Relaxed crystal structures

NbMnCo (Imma), relaxed in r2SCAN:
{"group": "Imma", "cell": {"a": 4.912, "b": 4.789, "c": 6.809}, "sites": [["Nb", "4e", 0, 0.25, 0.3785], ["Mn", "4a", 0, 0, 0], ["Co", "4d", 0.25, 0.25, 0.75]]}

ScMnCo (Imma), relaxed in r2SCAN:
{"group": "Imma", "cell": {"a": 4.976, "b": 5.283, "c": 6.862}, "sites": [["Sc", "4e", 0, 0.25, 0.3824], ["Mn", "4a", 0, 0, 0], ["Co", "4d", 0.25, 0.25, 0.75]]}

TiMnCo (Cmcm), relaxed in r2SCAN:
{"group": "Cmcm", "cell": {"a": 5.088, "b": 8.234, "c": 7.763}, "sites": [["Ti", "8f", 0, 0.3289, 0.0585], ["Mn", "8g", 0.2474, 0.5807, 0.25], ["Co", "4a", 0, 0, 0], ["Co", "4c", 0, 0.8293, 0.25]]}
